Relaxed point defects in Sc3V11C12 (P-1)

Each is one defect in a periodic cell, named by the atoms that it adds and removes. Nearby atoms may have rearranged, and its site needn't be the most stable one. Unless it was free, the lattice is the bulk crystal's, which may come from another functional.

One interstitial H atom (C24HSc6V22), relaxed in r2SCAN with the lattice free:
53
Lattice="-1.9201 -2.9665 -6.5598 -9.4395 -0.0071 0.0083 5.688 8.7528 -0.001" pbc="T T T"
Sc -3.792 1.386 -6.555
Sc -0.952 5.765 -6.555
H -1.974 -2.867 -6.399
C -6.644 -0.821 -6.068
V -1.821 -0.677 -6.064
C -3.818 3.492 -6.095
V 0.997 3.624 -5.997
C -1.823 1.227 -5.598
Sc -3.824 5.571 -5.584
V -6.496 1.102 -5.47
C 0.99 5.551 -5.5
V -4.629 -1.127 -5.298
V -1.795 3.226 -5.326
C -9.432 -0.963 -5.237
C -6.59 3.275 -5.217
C -4.75 0.938 -4.611
V -0.11 1.076 -4.581
C -1.87 5.346 -4.562
V 2.709 5.425 -4.464
V -7.714 -1.212 -4.396
V -4.853 3.116 -4.342
C -2.947 -1.31 -4.206
C -0.098 3.082 -4.235
V -2.943 0.591 -3.772
C -7.534 0.707 -3.802
V -0.082 4.964 -3.772
C -4.745 5.034 -3.68
Sc -7.553 2.873 -3.274
Sc -4.709 7.247 -3.268
C -0.922 0.711 -2.871
V -5.58 0.784 -2.78
C 1.864 5.04 -2.751
V -2.723 5.157 -2.78
C -5.572 2.664 -2.319
C -2.728 7.063 -2.335
V -0.818 2.628 -2.214
V 2.044 6.955 -2.155
V -8.368 0.339 -2.106
C -3.798 0.402 -1.986
V -5.564 4.668 -1.979
C -0.919 4.807 -1.941
C 0.919 2.465 -1.34
C 3.764 6.706 -1.313
V -1.05 6.875 -1.251
V -3.875 2.514 -1.227
C -6.663 0.196 -1.053
V 0.825 4.636 -1.081
Sc -1.843 0.174 -0.963
C -3.848 4.512 -0.952
V -6.669 2.12 -0.555
C -1.861 2.252 -0.457
V -3.854 6.392 -0.486
C 0.973 6.565 -0.484
